Relaxed structures from a DFT study of Hf on Ge's site at the intrinsic stacking fault on (111) in Ge (Fd-3m)

They can include metastable forms, forms that only their symmetry keeps from distorting, and reference structures, such as a clean host or a free molecule. Many lattices were held, and may come from another functional. Learned potentials proposed many of the starting structures, and made any amorphous part.

A periodic cell with the fault and a point defect at one site (191 Ge and 1 Hf atoms), relaxed in r2SCAN:
192
Lattice="12.0491 -6.9566 0 0 13.9131 0 0 0 26.2725" pbc="T T T"
Ge 6.022 -3.475 2.442
Ge 10.039 -3.478 2.442
Ge 4.017 0.004 2.442
Ge 8.033 0.002 2.445
Ge 2.01 3.479 2.442
Ge 6.027 3.482 2.442
Ge 10.043 3.479 2.442
Ge -0.001 6.955 2.442
Ge 4.016 6.958 2.445
Ge 8.033 6.96 2.442
Ge 2.006 10.434 2.442
Ge 0.001 0.001 2.59
Ge 8.031 -4.634 3.262
Ge 2.03 -1.17 3.305
Ge 6.024 -1.156 3.263
Ge 10.041 -1.159 3.263
Ge 0.001 2.345 3.305
Ge 4.019 2.323 3.262
Ge 8.035 2.323 3.263
Ge 2.009 5.797 3.263
Ge 6.027 5.801 3.264
Ge 10.022 5.788 3.306
Ge 0 9.274 3.262
Ge 4.015 9.278 3.263
Ge 8.032 -4.634 5.722
Ge 6.026 -1.157 5.724
Ge 10.041 -1.154 5.724
Ge 4.018 2.323 5.722
Ge 8.031 2.322 5.724
Ge 2.008 5.802 5.724
Ge 6.024 5.799 5.724
Ge 0 9.277 5.722
Ge 4.018 9.278 5.724
Ge 2.028 -1.167 5.754
Ge 0 2.344 5.754
Ge 10.022 5.789 5.755
Ge 10.04 -5.792 6.543
Ge 8.035 -2.315 6.541
Ge 2.011 1.164 6.542
Ge 6.025 1.162 6.541
Ge 10.041 1.164 6.541
Ge 4.016 4.642 6.541
Ge 2.01 8.121 6.542
Ge 6.026 8.118 6.542
Ge 0.001 11.596 6.543
Ge 4.032 -2.324 6.561
Ge 8.019 4.633 6.562
Ge 0.001 4.658 6.561
Ge 10.04 -5.793 8.998
Ge 4.024 -2.32 9.012
Ge 8.033 -2.316 8.998
Ge 2.009 1.163 8.998
Ge 6.024 1.162 8.998
Ge 10.041 1.163 8.998
Ge 0 4.65 9.012
Ge 4.016 4.641 8.998
Ge 8.025 4.636 9.013
Ge 2.008 8.119 8.998
Ge 6.025 8.119 8.998
Ge 0 11.596 8.998
Ge 6.031 -3.478 9.828
Ge 10.041 -3.474 9.821
Ge 0.001 0.004 9.817
Ge 4.018 0.004 9.82
Ge 8.033 0.004 9.82
Ge 2.009 3.482 9.82
Ge 6.019 3.478 9.829
Ge 10.041 3.481 9.821
Ge 0.001 6.967 9.828
Ge 4.017 6.96 9.82
Ge 8.033 6.96 9.821
Ge 2.009 10.438 9.82
Ge 6.029 -3.478 12.3
Ge 10.042 -3.476 12.294
Ge 0.001 0.002 12.292
Ge 4.018 0.003 12.294
Ge 8.034 0.002 12.295
Ge 2.01 3.48 12.294
Ge 6.022 3.479 12.301
Ge 10.042 3.48 12.294
Ge 0.001 6.963 12.3
Ge 4.018 6.959 12.295
Ge 8.034 6.959 12.294
Ge 2.009 10.437 12.294
Ge 10.042 -5.796 13.119
Ge 4.016 -2.317 13.115
Ge 8.035 -2.316 13.122
Ge 2.008 1.161 13.119
Ge 6.024 1.159 13.122
Ge 10.039 1.162 13.122
Ge 0 4.639 13.116
Ge 4.015 4.64 13.123
Ge 8.033 4.639 13.116
Ge 2.01 8.119 13.122
Ge 6.025 8.116 13.122
Ge 0 11.596 13.119
Ge 10.041 -5.798 15.594
Ge 4.014 -2.318 15.588
Ge 8.033 -2.319 15.596
Ge 2.008 1.159 15.594
Ge 6.025 1.159 15.596
Ge 10.04 1.159 15.596
Ge 0 4.634 15.588
Ge 4.017 4.638 15.596
Ge 8.036 4.639 15.588
Ge 2.009 8.115 15.596
Ge 6.024 8.115 15.596
Ge 0 11.594 15.594
Ge 6.021 -3.476 16.408
Ge 10.043 -3.478 16.414
Ge 0.001 0 16.418
Ge 4.017 -0.001 16.414
Ge 8.034 0 16.418
Ge 2.008 3.478 16.414
Ge 6.03 3.481 16.409
Ge 10.042 3.479 16.414
Ge 0.001 6.951 16.409
Ge 4.017 6.957 16.418
Ge 8.034 6.956 16.414
Ge 2.01 10.436 16.414
Ge 10.039 -3.481 18.869
Ge 4.015 -0.002 18.869
Ge 8.032 -0.002 18.874
Ge 12.048 -0.014 18.861
Ge 2.008 3.476 18.869
Ge 6.034 3.482 18.861
Ge 10.04 3.475 18.87
Ge 4.015 6.954 18.874
Ge 8.032 6.955 18.87
Ge 2.007 10.432 18.869
Ge 6.013 10.438 18.861
Ge -0.001 13.91 18.875
Ge 6.022 -1.16 19.69
Ge 10.039 -1.164 19.69
Ge -0.001 2.318 19.691
Ge 4.028 2.324 19.668
Ge 8.034 2.317 19.691
Ge 2.008 5.793 19.69
Ge 6.025 5.797 19.691
Ge 10.04 5.794 19.691
Ge 0 9.259 19.668
Ge 4.014 9.274 19.69
Ge 8.02 9.28 19.668
Ge 2.009 12.751 19.692
Ge 4.036 2.329 22.118
Ge 12.047 2.291 22.119
Ge 8.01 9.285 22.119
Ge 6.022 -1.16 22.15
Ge 10.038 -1.163 22.15
Ge -0.001 2.318 22.15
Ge 8.033 2.317 22.151
Ge 2.007 5.793 22.15
Ge 6.024 5.796 22.151
Ge 10.038 5.793 22.151
Ge 4.013 9.273 22.151
Ge 2.009 12.75 22.151
Ge 2.037 1.174 22.933
Ge 10.011 8.13 22.932
Ge 0 11.558 22.933
Ge 8.029 -2.319 22.969
Ge 12.048 -2.32 22.972
Ge 6.026 1.159 22.969
Ge 10.04 1.155 22.97
Ge 4.018 4.637 22.969
Ge 8.031 4.635 22.972
Ge 2.007 8.111 22.969
Ge 6.021 8.115 22.97
Ge 4.016 11.591 22.972
Ge 9.925 -5.731 25.38
Ge 8.01 -2.298 25.431
Ge 12.048 -2.323 25.432
Ge 10.034 1.13 25.431
Ge 2.121 1.224 25.381
Ge 6.052 1.168 25.431
Ge 8.034 4.638 25.432
Ge 4.037 4.657 25.431
Ge 2.015 8.085 25.431
Ge 5.996 8.124 25.432
Ge 0 11.461 25.38
Ge 4.013 11.595 25.432
Ge 10.012 -3.444 26.249
Ge 4.059 0.006 26.249
Ge 10.024 3.438 26.249
Ge 2.034 3.512 26.249
Ge 7.989 6.962 26.25
Ge 2.024 10.392 26.249
Ge 6.019 -3.476 26.254
Ge 8.032 0 26.258
Ge 12.048 -0.007 26.254
Ge 6.028 3.481 26.254
Ge 4.016 6.956 26.258
Hf 12.047 6.955 26.256
